Relaxed structures from a DFT study of an adlayer of SiCl on Co/Si-terminated CoSi2(110)

They can include metastable forms and reference structures, such as a clean host or a free molecule. Learned potentials proposed many of the starting structures, and made any amorphous part.

A slab (Cl9Co30Si69), relaxed in rev-vdW-DF2 with the first 54 atoms held:
108
Lattice="11.3475 0 0 -3.7825 10.6985 0 0 0 25" pbc="T T F"
Co 0 0 6
Si 6.935 0.446 6
Si 9.456 1.337 6
Co 5.043 1.783 6
Si 0.63 2.229 6
Si 3.152 3.12 6
Co -1.261 3.566 6
Si 5.674 4.012 6
Si 8.195 4.904 6
Co 3.783 5.349 6
Si -0.63 5.795 6
Si 1.891 6.687 6
Co -2.522 7.132 6
Si 4.413 7.578 6
Si 6.935 8.47 6
Co 2.522 8.915 6
Si -1.891 9.361 6
Si 0.63 10.253 6
Si 1.261 0.446 7.891
Co 8.195 0.892 7.891
Si 3.783 1.337 7.891
Si 6.304 2.229 7.891
Co 1.891 2.675 7.891
Si 8.826 3.12 7.891
Si 0 4.012 7.891
Co 6.935 4.458 7.891
Si 2.522 4.904 7.891
Si 5.043 5.795 7.891
Co 0.63 6.241 7.891
Si 7.565 6.687 7.891
Si -1.261 7.578 7.891
Co 5.674 8.024 7.891
Si 1.261 8.47 7.891
Si 3.782 9.361 7.891
Co -0.63 9.807 7.891
Si 6.304 10.253 7.891
Co 0 0 9.783
Si 6.935 0.446 9.783
Si 9.456 1.337 9.783
Co 5.043 1.783 9.783
Si 0.63 2.229 9.783
Si 3.152 3.12 9.783
Co -1.261 3.566 9.783
Si 5.674 4.012 9.783
Si 8.195 4.904 9.783
Co 3.783 5.349 9.783
Si -0.63 5.795 9.783
Si 1.891 6.687 9.783
Co -2.522 7.132 9.783
Si 4.413 7.578 9.783
Si 6.935 8.47 9.783
Co 2.522 8.915 9.783
Si -1.891 9.361 9.783
Si 0.63 10.253 9.783
Si 1.275 0.451 11.6
Si 3.768 1.332 11.6
Co 1.891 2.675 11.599
Si 0.014 4.017 11.601
Si 2.508 4.898 11.6
Co 0.631 6.241 11.598
Si -1.246 7.583 11.6
Si 1.247 8.464 11.6
Co -0.63 9.807 11.597
Si 6.249 2.212 11.722
Si 8.881 3.136 11.722
Si 4.988 5.779 11.722
Si 7.621 6.702 11.723
Si 3.727 9.345 11.722
Si 6.36 10.269 11.722
Co 8.195 0.891 11.859
Co 6.935 4.457 11.858
Co 5.674 8.024 11.859
Si 0.726 2.266 13.497
Si 3.056 3.084 13.497
Si -0.535 5.831 13.496
Si 1.796 6.649 13.496
Si -1.795 9.398 13.495
Si 0.535 10.216 13.495
Si 6.764 0.383 13.626
Si 9.627 1.399 13.625
Si 5.504 3.949 13.625
Si 8.365 4.965 13.625
Si 4.243 7.517 13.625
Si 7.106 8.532 13.625
Co 0.243 0.089 13.651
Co 4.799 1.693 13.652
Co -1.019 3.655 13.652
Co 3.542 5.261 13.651
Co -2.278 7.221 13.651
Co 2.277 8.825 13.652
Si 2.523 0.89 14.754
Si 1.26 4.457 14.755
Si 0.001 8.024 14.754
Si 6.427 2.273 15.2
Si 8.7 3.074 15.2
Si 5.168 5.841 15.2
Si 7.442 6.641 15.2
Si 3.906 9.406 15.2
Si 6.18 10.207 15.2
Cl 2.521 0.889 16.812
Cl 1.261 4.458 16.812
Cl 0 8.025 16.812
Cl 5.898 2.089 17.188
Cl 9.231 3.257 17.187
Cl 4.639 5.656 17.187
Cl 7.972 6.824 17.187
Cl 3.377 9.221 17.187
Cl 6.71 10.391 17.187

A slab (Cl9Co30Si69), relaxed in rev-vdW-DF2 with the first 54 atoms held:
108
Lattice="11.3475 0 0 -3.7825 10.6985 0 0 0 25" pbc="T T F"
Co 0 0 6
Si 6.935 0.446 6
Si 9.456 1.337 6
Co 5.043 1.783 6
Si 0.63 2.229 6
Si 3.152 3.12 6
Co -1.261 3.566 6
Si 5.674 4.012 6
Si 8.195 4.904 6
Co 3.783 5.349 6
Si -0.63 5.795 6
Si 1.891 6.687 6
Co -2.522 7.132 6
Si 4.413 7.578 6
Si 6.935 8.47 6
Co 2.522 8.915 6
Si -1.891 9.361 6
Si 0.63 10.253 6
Si 1.261 0.446 7.891
Co 8.195 0.892 7.891
Si 3.783 1.337 7.891
Si 6.304 2.229 7.891
Co 1.891 2.675 7.891
Si 8.826 3.12 7.891
Si 0 4.012 7.891
Co 6.935 4.458 7.891
Si 2.522 4.904 7.891
Si 5.043 5.795 7.891
Co 0.63 6.241 7.891
Si 7.565 6.687 7.891
Si -1.261 7.578 7.891
Co 5.674 8.024 7.891
Si 1.261 8.47 7.891
Si 3.782 9.361 7.891
Co -0.63 9.807 7.891
Si 6.304 10.253 7.891
Co 0 0 9.783
Si 6.935 0.446 9.783
Si 9.456 1.337 9.783
Co 5.043 1.783 9.783
Si 0.63 2.229 9.783
Si 3.152 3.12 9.783
Co -1.261 3.566 9.783
Si 5.674 4.012 9.783
Si 8.195 4.904 9.783
Co 3.783 5.349 9.783
Si -0.63 5.795 9.783
Si 1.891 6.687 9.783
Co -2.522 7.132 9.783
Si 4.413 7.578 9.783
Si 6.935 8.47 9.783
Co 2.522 8.915 9.783
Si -1.891 9.361 9.783
Si 0.63 10.253 9.783
Si 1.3 0.476 11.6
Si 3.743 1.327 11.618
Co 1.878 2.705 11.599
Si 8.834 3.109 11.646
Si -0.013 4.035 11.616
Si 2.517 4.907 11.603
Si 5.055 5.835 11.631
Co -0.605 9.762 11.634
Si 6.229 2.193 11.711
Co 0.618 6.247 11.652
Si 7.593 6.686 11.706
Si -1.284 7.551 11.692
Si 1.304 8.447 11.689
Si 3.75 9.348 11.702
Si 6.379 10.304 11.712
Co 8.168 0.88 11.821
Co 6.91 4.425 11.776
Co 5.715 8.078 11.792
Si 0.659 2.429 13.544
Si 3.038 3.229 13.526
Co -1.255 3.623 13.522
Co 3.807 5.35 13.486
Si 1.912 6.54 13.482
Si -1.812 9.405 13.508
Co 0.295 0.162 13.636
Si 6.764 0.438 13.606
Si 9.619 1.374 13.563
Si 5.561 3.895 13.588
Si 8.244 4.926 13.566
Si -0.6 5.782 13.555
Si 4.371 7.572 13.589
Si 7.041 8.579 13.606
Si 0.577 10.143 13.561
Co 4.714 1.657 13.666
Co -2.479 7.194 13.773
Co 2.454 8.866 13.76
Si 2.458 1.088 14.733
Si 6.428 2.284 15.203
Si 8.727 3.006 15.201
Si 5.139 5.811 15.212
Si 6.235 10.261 15.191
Si 7.411 6.412 15.289
Si 1.189 7.823 15.319
Si -1.103 7.984 15.336
Si 3.961 9.559 15.259
Cl 2.426 1.332 16.784
Cl 9.417 3.005 17.148
Cl 5.875 2.162 17.186
Cl 4.551 5.466 17.155
Cl 1.624 7.007 17.167
Cl -1.538 8.671 17.232
Cl 6.827 10.355 17.163
Cl 7.887 6.082 17.277
Cl 3.535 9.673 17.282

A slab (Cl9Co30Si69), relaxed in rev-vdW-DF2 with the first 54 atoms held:
108
Lattice="11.3475 0 0 -3.7825 10.6985 0 0 0 25" pbc="T T F"
Co 0 0 6
Si 6.935 0.446 6
Si 9.456 1.337 6
Co 5.043 1.783 6
Si 0.63 2.229 6
Si 3.152 3.12 6
Co -1.261 3.566 6
Si 5.674 4.012 6
Si 8.195 4.904 6
Co 3.783 5.349 6
Si -0.63 5.795 6
Si 1.891 6.687 6
Co -2.522 7.132 6
Si 4.413 7.578 6
Si 6.935 8.47 6
Co 2.522 8.915 6
Si -1.891 9.361 6
Si 0.63 10.253 6
Si 1.261 0.446 7.891
Co 8.195 0.892 7.891
Si 3.783 1.337 7.891
Si 6.304 2.229 7.891
Co 1.891 2.675 7.891
Si 8.826 3.12 7.891
Si 0 4.012 7.891
Co 6.935 4.458 7.891
Si 2.522 4.904 7.891
Si 5.043 5.795 7.891
Co 0.63 6.241 7.891
Si 7.565 6.687 7.891
Si -1.261 7.578 7.891
Co 5.674 8.024 7.891
Si 1.261 8.47 7.891
Si 3.782 9.361 7.891
Co -0.63 9.807 7.891
Si 6.304 10.253 7.891
Co 0 0 9.783
Si 6.935 0.446 9.783
Si 9.456 1.337 9.783
Co 5.043 1.783 9.783
Si 0.63 2.229 9.783
Si 3.152 3.12 9.783
Co -1.261 3.566 9.783
Si 5.674 4.012 9.783
Si 8.195 4.904 9.783
Co 3.783 5.349 9.783
Si -0.63 5.795 9.783
Si 1.891 6.687 9.783
Co -2.522 7.132 9.783
Si 4.413 7.578 9.783
Si 6.935 8.47 9.783
Co 2.522 8.915 9.783
Si -1.891 9.361 9.783
Si 0.63 10.253 9.783
Si 1.265 0.46 11.646
Si 3.778 1.323 11.645
Si 6.296 2.218 11.617
Co 6.971 4.411 11.627
Si 5.085 5.807 11.596
Si 7.524 6.675 11.597
Co 5.637 8.071 11.627
Si 6.312 10.264 11.617
Co 8.195 0.892 11.727
Co 1.895 2.715 11.728
Si 8.87 3.109 11.676
Si -0.03 4.005 11.714
Si 2.596 4.92 11.714
Si -1.336 7.562 11.714
Si 1.29 8.478 11.715
Si 3.738 9.374 11.675
Co -0.635 9.767 11.728
Co 0.63 6.241 11.809
Si 6.911 0.458 13.549
Co 5.076 1.785 13.524
Si 5.727 3.992 13.496
Si 8.146 4.803 13.542
Si 4.462 7.68 13.541
Si 6.88 8.491 13.497
Co 7.531 10.697 13.524
Si 9.479 1.325 13.55
Si 0.619 2.179 13.559
Si 3.238 3.106 13.567
Co 4.053 5.485 13.623
Si -0.775 5.829 13.576
Si 2.034 6.653 13.577
Co 8.554 6.997 13.625
Si -1.978 9.377 13.567
Si 0.641 10.304 13.559
Co 10.048 3.554 13.794
Co 2.559 8.928 13.794
Si 6.304 6.241 14.706
Si 2.542 4.743 15.191
Si -1.282 7.742 15.191
Si 6.35 2.294 15.262
Si 8.64 2.761 15.348
Si 0.202 4.346 15.259
Si 1.059 8.138 15.259
Si 3.966 9.724 15.349
Si 6.257 10.191 15.264
Cl 6.303 6.245 16.773
Cl 5.549 2.32 17.16
Cl 3.168 4.764 17.153
Cl -1.91 7.729 17.153
Cl 7.057 10.181 17.162
Cl 9.045 2.426 17.349
Cl -0.187 4.713 17.253
Cl 1.448 7.776 17.255
Cl 3.556 10.073 17.346

A slab (Cl10Co30Si70), relaxed in rev-vdW-DF2 with the first 54 atoms held:
110
Lattice="11.3475 0 0 -3.7825 10.6985 0 0 0 25" pbc="T T F"
Co 0 0 6
Si 6.935 0.446 6
Si 9.456 1.337 6
Co 5.043 1.783 6
Si 0.63 2.229 6
Si 3.152 3.12 6
Co -1.261 3.566 6
Si 5.674 4.012 6
Si 8.195 4.904 6
Co 3.783 5.349 6
Si -0.63 5.795 6
Si 1.891 6.687 6
Co -2.522 7.132 6
Si 4.413 7.578 6
Si 6.935 8.47 6
Co 2.522 8.915 6
Si -1.891 9.361 6
Si 0.63 10.253 6
Si 1.261 0.446 7.891
Co 8.195 0.892 7.891
Si 3.783 1.337 7.891
Si 6.304 2.229 7.891
Co 1.891 2.675 7.891
Si 8.826 3.12 7.891
Si 0 4.012 7.891
Co 6.935 4.458 7.891
Si 2.522 4.904 7.891
Si 5.043 5.795 7.891
Co 0.63 6.241 7.891
Si 7.565 6.687 7.891
Si -1.261 7.578 7.891
Co 5.674 8.024 7.891
Si 1.261 8.47 7.891
Si 3.782 9.361 7.891
Co -0.63 9.807 7.891
Si 6.304 10.253 7.891
Co 0 0 9.783
Si 6.935 0.446 9.783
Si 9.456 1.337 9.783
Co 5.043 1.783 9.783
Si 0.63 2.229 9.783
Si 3.152 3.12 9.783
Co -1.261 3.566 9.783
Si 5.674 4.012 9.783
Si 8.195 4.904 9.783
Co 3.783 5.349 9.783
Si -0.63 5.795 9.783
Si 1.891 6.687 9.783
Co -2.522 7.132 9.783
Si 4.413 7.578 9.783
Si 6.935 8.47 9.783
Co 2.522 8.915 9.783
Si -1.891 9.361 9.783
Si 0.63 10.253 9.783
Si 1.298 0.443 11.585
Si 3.765 1.309 11.596
Co 1.891 2.675 11.579
Si 0.018 4.04 11.596
Si 2.485 4.906 11.586
Co 0.607 6.287 11.643
Co -0.606 9.761 11.642
Si 6.245 2.21 11.699
Si 8.886 3.14 11.699
Si 4.979 5.781 11.711
Si 7.585 6.679 11.704
Si -1.302 7.569 11.654
Si 1.302 8.479 11.654
Si 3.763 9.368 11.704
Si 6.368 10.266 11.711
Co 8.214 0.916 11.829
Co 6.916 4.433 11.829
Co 5.673 8.024 11.819
Si 0.724 2.279 13.468
Si 3.058 3.07 13.468
Si -0.595 5.889 13.529
Si 1.82 6.676 13.501
Si -1.82 9.372 13.501
Si 0.595 10.158 13.529
Co 0.263 0.105 13.627
Si 6.797 0.467 13.577
Si 9.65 1.397 13.594
Co 4.787 1.652 13.649
Co -1.005 3.697 13.649
Si 5.48 3.952 13.595
Si 8.334 4.882 13.577
Co 3.52 5.244 13.627
Si 4.32 7.521 13.611
Si 7.028 8.527 13.61
Co -2.459 7.174 13.789
Co 2.459 8.873 13.789
Si 2.526 0.897 14.729
Si 1.257 4.453 14.73
Si 6.393 2.371 15.19
Si 8.738 2.978 15.19
Si 5.077 5.859 15.2
Si 6.269 10.188 15.2
Si 7.398 6.33 15.252
Si 3.95 9.716 15.252
Si -1.146 7.946 15.391
Si 1.145 8.101 15.391
Cl 2.562 1.061 16.78
Cl 1.221 4.287 16.78
Cl 5.787 2.469 17.163
Cl 9.344 2.881 17.162
Cl 4.493 5.782 17.175
Cl 7.837 5.912 17.233
Cl 3.511 10.134 17.233
Cl 6.854 10.267 17.176
Cl 1.654 7.568 17.315
Cl -1.655 8.481 17.314

A slab (Cl10Co30Si70), relaxed in rev-vdW-DF2 with the first 54 atoms held:
110
Lattice="11.3475 0 0 -3.7825 10.6985 0 0 0 25" pbc="T T F"
Co 0 0 6
Si 6.935 0.446 6
Si 9.456 1.337 6
Co 5.043 1.783 6
Si 0.63 2.229 6
Si 3.152 3.12 6
Co -1.261 3.566 6
Si 5.674 4.012 6
Si 8.195 4.904 6
Co 3.783 5.349 6
Si -0.63 5.795 6
Si 1.891 6.687 6
Co -2.522 7.132 6
Si 4.413 7.578 6
Si 6.935 8.47 6
Co 2.522 8.915 6
Si -1.891 9.361 6
Si 0.63 10.253 6
Si 1.261 0.446 7.891
Co 8.195 0.892 7.891
Si 3.783 1.337 7.891
Si 6.304 2.229 7.891
Co 1.891 2.675 7.891
Si 8.826 3.12 7.891
Si 0 4.012 7.891
Co 6.935 4.458 7.891
Si 2.522 4.904 7.891
Si 5.043 5.795 7.891
Co 0.63 6.241 7.891
Si 7.565 6.687 7.891
Si -1.261 7.578 7.891
Co 5.674 8.024 7.891
Si 1.261 8.47 7.891
Si 3.782 9.361 7.891
Co -0.63 9.807 7.891
Si 6.304 10.253 7.891
Co 0 0 9.783
Si 6.935 0.446 9.783
Si 9.456 1.337 9.783
Co 5.043 1.783 9.783
Si 0.63 2.229 9.783
Si 3.152 3.12 9.783
Co -1.261 3.566 9.783
Si 5.674 4.012 9.783
Si 8.195 4.904 9.783
Co 3.783 5.349 9.783
Si -0.63 5.795 9.783
Si 1.891 6.687 9.783
Co -2.522 7.132 9.783
Si 4.413 7.578 9.783
Si 6.935 8.47 9.783
Co 2.522 8.915 9.783
Si -1.891 9.361 9.783
Si 0.63 10.253 9.783
Si 1.261 0.46 11.619
Si 3.782 1.323 11.619
Si 6.294 2.247 11.635
Si 6.314 10.235 11.635
Co 8.195 0.892 11.723
Co 1.887 2.683 11.66
Si 8.856 3.121 11.676
Si -0.014 4.003 11.684
Co 6.95 4.47 11.726
Si 2.547 4.882 11.681
Si 5.012 5.785 11.688
Co 0.63 6.241 11.678
Si 7.597 6.697 11.688
Si -1.286 7.6 11.681
Co 5.659 8.012 11.726
Si 1.275 8.479 11.684
Si 3.753 9.361 11.676
Co -0.627 9.799 11.66
Co -0.006 0.027 13.513
Si 6.884 0.443 13.534
Si 9.506 1.34 13.534
Co 5.049 1.756 13.513
Si 0.655 2.192 13.542
Si 3.157 2.967 13.528
Si 5.626 4.009 13.548
Si -0.627 5.869 13.516
Si 1.888 6.613 13.516
Si 6.982 8.472 13.548
Si -1.897 9.515 13.528
Si 0.606 10.29 13.542
Si 8.228 4.878 13.556
Si 4.38 7.603 13.555
Co -1.212 3.613 13.731
Co 3.742 5.319 13.739
Co -2.481 7.162 13.739
Co 2.473 8.868 13.731
Si 6.379 2.369 15.211
Si 6.229 10.113 15.211
Si 8.695 2.79 15.258
Si 0.139 4.394 15.298
Si 2.445 4.388 15.305
Si 5.147 6.115 15.274
Si 7.461 6.367 15.274
Si -1.185 8.094 15.304
Si 1.122 8.088 15.298
Si 3.914 9.692 15.258
Cl 9.209 2.35 17.214
Cl 5.791 2.492 17.183
Cl 2.858 3.801 17.24
Cl -0.354 4.95 17.22
Cl 7.91 5.886 17.238
Cl 4.698 6.596 17.238
Cl 1.614 7.533 17.22
Cl -1.598 8.681 17.24
Cl 6.817 9.991 17.183
Cl 3.399 10.132 17.214

A slab (Cl12Co30Si72), relaxed in rev-vdW-DF2 with the first 54 atoms held:
114
Lattice="11.3475 0 0 -3.7825 10.6985 0 0 0 25" pbc="T T F"
Co 0 0 6
Si 6.935 0.446 6
Si 9.456 1.337 6
Co 5.043 1.783 6
Si 0.63 2.229 6
Si 3.152 3.12 6
Co -1.261 3.566 6
Si 5.674 4.012 6
Si 8.195 4.904 6
Co 3.783 5.349 6
Si -0.63 5.795 6
Si 1.891 6.687 6
Co -2.522 7.132 6
Si 4.413 7.578 6
Si 6.935 8.47 6
Co 2.522 8.915 6
Si -1.891 9.361 6
Si 0.63 10.253 6
Si 1.261 0.446 7.891
Co 8.195 0.892 7.891
Si 3.783 1.337 7.891
Si 6.304 2.229 7.891
Co 1.891 2.675 7.891
Si 8.826 3.12 7.891
Si 0 4.012 7.891
Co 6.935 4.458 7.891
Si 2.522 4.904 7.891
Si 5.043 5.795 7.891
Co 0.63 6.241 7.891
Si 7.565 6.687 7.891
Si -1.261 7.578 7.891
Co 5.674 8.024 7.891
Si 1.261 8.47 7.891
Si 3.782 9.361 7.891
Co -0.63 9.807 7.891
Si 6.304 10.253 7.891
Co 0 0 9.783
Si 6.935 0.446 9.783
Si 9.456 1.337 9.783
Co 5.043 1.783 9.783
Si 0.63 2.229 9.783
Si 3.152 3.12 9.783
Co -1.261 3.566 9.783
Si 5.674 4.012 9.783
Si 8.195 4.904 9.783
Co 3.783 5.349 9.783
Si -0.63 5.795 9.783
Si 1.891 6.687 9.783
Co -2.522 7.132 9.783
Si 4.413 7.578 9.783
Si 6.935 8.47 9.783
Co 2.522 8.915 9.783
Si -1.891 9.361 9.783
Si 0.63 10.253 9.783
Si 3.736 1.326 11.597
Si 2.475 4.892 11.598
Si 1.214 8.458 11.598
Si 1.211 0.46 11.668
Co 8.209 0.875 11.732
Si 6.286 2.199 11.707
Co 1.853 2.687 11.676
Si 8.838 3.107 11.651
Si -0.049 4.026 11.669
Co 6.949 4.441 11.732
Si 5.025 5.765 11.707
Co 0.593 6.253 11.675
Si 7.577 6.673 11.65
Si -1.31 7.592 11.668
Co 5.688 8.007 11.731
Si 3.764 9.331 11.707
Co -0.668 9.82 11.675
Si 6.316 10.239 11.65
Si 9.533 1.37 13.447
Si 8.272 4.936 13.448
Si 7.01 8.501 13.447
Si 6.768 0.329 13.473
Co 4.899 1.666 13.516
Si 0.59 2.252 13.474
Si 5.508 3.896 13.476
Co 3.637 5.232 13.517
Si -0.673 5.82 13.471
Si 4.247 7.461 13.473
Co 2.377 8.797 13.517
Si -1.934 9.387 13.47
Si 3.073 3.003 13.633
Si 1.81 6.569 13.635
Si 0.551 10.136 13.633
Co 10.067 3.558 13.758
Co 8.805 7.124 13.757
Co 7.544 10.689 13.759
Si 1.344 0.825 15.293
Si 3.635 1.132 15.284
Si 0.083 4.405 15.29
Si 2.376 4.693 15.286
Si -1.18 7.973 15.288
Si 1.113 8.265 15.285
Si 7.923 0.527 15.48
Si 8.685 2.857 15.465
Si 6.664 4.091 15.484
Si 7.424 6.423 15.465
Si 5.402 7.656 15.479
Si 6.16 9.989 15.467
Cl 0.776 1.947 16.969
Cl -0.487 5.525 16.967
Cl -1.756 9.106 16.958
Cl 7.082 0.271 17.334
Cl 4.039 1.153 17.304
Cl 5.828 3.841 17.341
Cl 2.776 4.706 17.308
Cl 4.555 7.398 17.329
Cl 1.508 8.284 17.308
Cl 9.147 2.916 17.513
Cl 7.885 6.492 17.512
Cl 6.614 10.048 17.517

A slab (Cl12Co30Si72), relaxed in rev-vdW-DF2 with the first 54 atoms held:
114
Lattice="11.3475 0 0 -3.7825 10.6985 0 0 0 25" pbc="T T F"
Co 0 0 6
Si 6.935 0.446 6
Si 9.456 1.337 6
Co 5.043 1.783 6
Si 0.63 2.229 6
Si 3.152 3.12 6
Co -1.261 3.566 6
Si 5.674 4.012 6
Si 8.195 4.904 6
Co 3.783 5.349 6
Si -0.63 5.795 6
Si 1.891 6.687 6
Co -2.522 7.132 6
Si 4.413 7.578 6
Si 6.935 8.47 6
Co 2.522 8.915 6
Si -1.891 9.361 6
Si 0.63 10.253 6
Si 1.261 0.446 7.891
Co 8.195 0.892 7.891
Si 3.783 1.337 7.891
Si 6.304 2.229 7.891
Co 1.891 2.675 7.891
Si 8.826 3.12 7.891
Si 0 4.012 7.891
Co 6.935 4.458 7.891
Si 2.522 4.904 7.891
Si 5.043 5.795 7.891
Co 0.63 6.241 7.891
Si 7.565 6.687 7.891
Si -1.261 7.578 7.891
Co 5.674 8.024 7.891
Si 1.261 8.47 7.891
Si 3.782 9.361 7.891
Co -0.63 9.807 7.891
Si 6.304 10.253 7.891
Co 0 0 9.783
Si 6.935 0.446 9.783
Si 9.456 1.337 9.783
Co 5.043 1.783 9.783
Si 0.63 2.229 9.783
Si 3.152 3.12 9.783
Co -1.261 3.566 9.783
Si 5.674 4.012 9.783
Si 8.195 4.904 9.783
Co 3.783 5.349 9.783
Si -0.63 5.795 9.783
Si 1.891 6.687 9.783
Co -2.522 7.132 9.783
Si 4.413 7.578 9.783
Si 6.935 8.47 9.783
Co 2.522 8.915 9.783
Si -1.891 9.361 9.783
Si 0.63 10.253 9.783
Si 1.236 0.451 11.658
Co 8.197 0.893 11.702
Si 3.802 1.329 11.661
Si 6.28 2.234 11.657
Co 1.893 2.676 11.703
Si 8.845 3.112 11.661
Si -0.024 4.017 11.657
Co 6.936 4.459 11.702
Si 2.541 4.895 11.661
Si 5.019 5.8 11.657
Co 0.632 6.242 11.702
Si 7.584 6.678 11.661
Si -1.285 7.583 11.657
Co 5.675 8.025 11.703
Si 1.28 8.461 11.661
Si 3.758 9.366 11.657
Co -0.629 9.809 11.703
Si 6.323 10.244 11.661
Si 6.895 0.467 13.486
Si 0.59 2.25 13.487
Si 5.634 4.033 13.486
Si -0.67 5.816 13.486
Si 4.373 7.599 13.487
Si -1.932 9.382 13.486
Si 9.454 1.27 13.558
Si 3.151 3.053 13.559
Si 8.194 4.835 13.558
Si 1.889 6.619 13.558
Si 6.933 8.402 13.558
Si 0.629 10.185 13.559
Co 5.037 1.758 13.708
Co 10.08 3.54 13.708
Co 3.776 5.324 13.708
Co 8.819 7.106 13.708
Co 2.515 8.889 13.708
Co 7.557 10.672 13.708
Si 1.352 0.843 15.249
Si 6.395 2.627 15.249
Si 0.091 4.41 15.249
Si -1.171 7.976 15.249
Si 3.873 9.76 15.249
Si 3.666 0.997 15.289
Si 8.709 2.78 15.29
Si 2.405 4.564 15.29
Si 5.134 6.192 15.25
Si 7.448 6.347 15.29
Si 1.143 8.13 15.29
Si 6.187 9.914 15.29
Cl 0.821 1.539 17.124
Cl 5.864 3.326 17.123
Cl -0.44 5.106 17.123
Cl 4.603 6.889 17.125
Cl -1.7 8.674 17.124
Cl 3.342 10.457 17.123
Cl 4.057 0.69 17.294
Cl 9.101 2.47 17.294
Cl 2.796 4.254 17.294
Cl 7.84 6.038 17.294
Cl 1.536 7.82 17.293
Cl 6.578 9.602 17.293

A slab (Cl12Co30Si72), relaxed in rev-vdW-DF2 with the first 54 atoms held:
114
Lattice="11.3475 0 0 -3.7825 10.6985 0 0 0 25" pbc="T T F"
Co 0 0 6
Si 6.935 0.446 6
Si 9.456 1.337 6
Co 5.043 1.783 6
Si 0.63 2.229 6
Si 3.152 3.12 6
Co -1.261 3.566 6
Si 5.674 4.012 6
Si 8.195 4.904 6
Co 3.783 5.349 6
Si -0.63 5.795 6
Si 1.891 6.687 6
Co -2.522 7.132 6
Si 4.413 7.578 6
Si 6.935 8.47 6
Co 2.522 8.915 6
Si -1.891 9.361 6
Si 0.63 10.253 6
Si 1.261 0.446 7.891
Co 8.195 0.892 7.891
Si 3.783 1.337 7.891
Si 6.304 2.229 7.891
Co 1.891 2.675 7.891
Si 8.826 3.12 7.891
Si 0 4.012 7.891
Co 6.935 4.458 7.891
Si 2.522 4.904 7.891
Si 5.043 5.795 7.891
Co 0.63 6.241 7.891
Si 7.565 6.687 7.891
Si -1.261 7.578 7.891
Co 5.674 8.024 7.891
Si 1.261 8.47 7.891
Si 3.782 9.361 7.891
Co -0.63 9.807 7.891
Si 6.304 10.253 7.891
Co 0 0 9.783
Si 6.935 0.446 9.783
Si 9.456 1.337 9.783
Co 5.043 1.783 9.783
Si 0.63 2.229 9.783
Si 3.152 3.12 9.783
Co -1.261 3.566 9.783
Si 5.674 4.012 9.783
Si 8.195 4.904 9.783
Co 3.783 5.349 9.783
Si -0.63 5.795 9.783
Si 1.891 6.687 9.783
Co -2.522 7.132 9.783
Si 4.413 7.578 9.783
Si 6.935 8.47 9.783
Co 2.522 8.915 9.783
Si -1.891 9.361 9.783
Si 0.63 10.253 9.783
Si 3.739 1.318 11.583
Si 8.783 3.101 11.583
Si 2.478 4.884 11.583
Si 7.522 6.667 11.583
Si 1.218 8.45 11.583
Si 6.261 10.234 11.584
Si 1.243 0.441 11.7
Co 8.175 0.883 11.729
Si 6.286 2.224 11.7
Co 1.871 2.666 11.729
Si -0.018 4.006 11.7
Co 6.914 4.449 11.729
Si 5.025 5.79 11.7
Co 0.61 6.232 11.729
Si -1.279 7.573 11.7
Co 5.654 8.015 11.729
Si 3.765 9.356 11.7
Co -0.651 9.798 11.729
Si 9.519 1.358 13.438
Si 3.215 3.142 13.439
Si 8.258 4.925 13.438
Si 1.954 6.708 13.438
Si 6.998 8.491 13.439
Si 0.694 10.274 13.438
Co 4.918 1.737 13.486
Co 9.961 3.52 13.486
Co 3.657 5.303 13.486
Co 8.7 7.086 13.486
Co 2.396 8.87 13.486
Co 7.44 10.653 13.486
Si 6.813 0.4 13.553
Si 0.509 2.183 13.553
Si 5.552 3.966 13.553
Si -0.752 5.749 13.553
Si 4.291 7.532 13.553
Si -2.013 9.315 13.553
Si 3.63 1.262 15.303
Si 8.673 3.044 15.303
Si 2.369 4.828 15.303
Si 7.412 6.611 15.303
Si 1.109 8.394 15.303
Si 6.153 10.178 15.304
Si 7.941 0.772 15.609
Si 1.636 2.557 15.609
Si 6.679 4.34 15.609
Si 0.375 6.122 15.609
Si 5.419 7.907 15.609
Si -0.885 9.688 15.609
Cl 4.682 1.624 17.048
Cl 9.725 3.406 17.049
Cl 3.421 5.192 17.049
Cl 8.463 6.974 17.049
Cl 2.16 8.756 17.049
Cl 7.205 10.541 17.049
Cl 7.67 0.685 17.664
Cl 1.367 2.469 17.664
Cl 6.409 4.25 17.663
Cl 0.104 6.033 17.663
Cl 5.149 7.817 17.664
Cl -1.155 9.6 17.664
